Relaxed point defects in MgZr3O (Cmcm)

Each is one defect in a periodic cell, named by the atoms that it adds and removes. Nearby atoms may have rearranged, and its site needn't be the most stable one. Unless it was free, the lattice is the bulk crystal's, which may come from another functional.

One interstitial Co atom (CoMg14O14Zr42), relaxed in PBEsol with the lattice free:
71
Lattice="0 0 9.3294 11.5051 5.8648 0 22.9683 23.5419 0" pbc="T T T"
O 18.004 17.674 0.003
O 21.288 17.691 0.005
Zr 1.639 1.481 0.086
Zr 27.866 24.992 0.137
Zr 9.868 7.349 0.162
Zr 14.76 13.185 0.194
Zr 18.062 13.218 0.205
Zr 19.656 19.131 0.188
Zr 22.962 19.123 0.225
Mg 3.247 2.969 2.325
Zr 8.212 5.658 2.325
Mg 11.553 8.766 2.325
Zr 13.144 11.508 2.325
Zr 16.383 11.487 2.325
Mg 16.411 14.716 2.325
Mg 19.769 14.717 2.325
Zr 18.012 17.422 2.325
Zr 21.293 17.44 2.325
Mg 21.289 20.643 2.325
Mg 24.652 20.602 2.325
Zr 22.973 23.306 2.325
Zr 26.23 23.296 2.325
Mg 29.494 26.466 2.325
Zr 18.062 13.218 4.445
Zr 22.962 19.123 4.425
Zr 9.868 7.349 4.488
Zr 14.76 13.185 4.456
Zr 19.656 19.131 4.462
Zr 27.866 24.992 4.513
Zr 1.639 1.481 4.564
O 18.004 17.674 4.647
O 21.288 17.691 4.645
O 0.003 0.002 4.658
O 8.211 5.905 4.652
Zr 11.409 10.385 4.735
O 13.115 11.748 4.665
O 16.392 11.735 4.659
O 26.234 23.512 4.667
Zr 6.561 4.462 4.802
Zr 16.382 16.195 4.841
Zr 19.641 16.222 4.816
Zr 32.816 27.977 4.848
Zr 24.59 22.063 4.863
Zr 14.738 10.21 5.044
Co 2.948 2.52 6.99
Mg 5.357 2.934 6.99
Zr 11.458 6.039 6.99
Zr 8.16 6.077 6.99
Mg 9.442 8.829 6.99
Mg 12.17 8.911 6.99
Zr 13.045 12.049 6.99
Zr 16.428 12.008 6.99
Mg 14.733 14.674 6.99
Mg 17.947 14.686 6.99
Zr 18.077 17.836 6.99
Zr 21.341 17.841 6.99
Mg 22.935 20.557 6.99
Zr 26.296 23.726 6.99
Mg 31.274 26.462 6.99
Zr 14.738 10.21 8.935
Zr 16.382 16.195 9.139
Zr 24.59 22.063 9.117
Zr 32.816 27.977 9.132
Zr 6.561 4.462 9.178
Zr 11.409 10.385 9.245
Zr 19.641 16.222 9.163
O 0.003 0.002 9.322
O 8.211 5.905 9.327
O 13.115 11.748 9.315
O 16.392 11.735 9.32
O 26.234 23.512 9.312
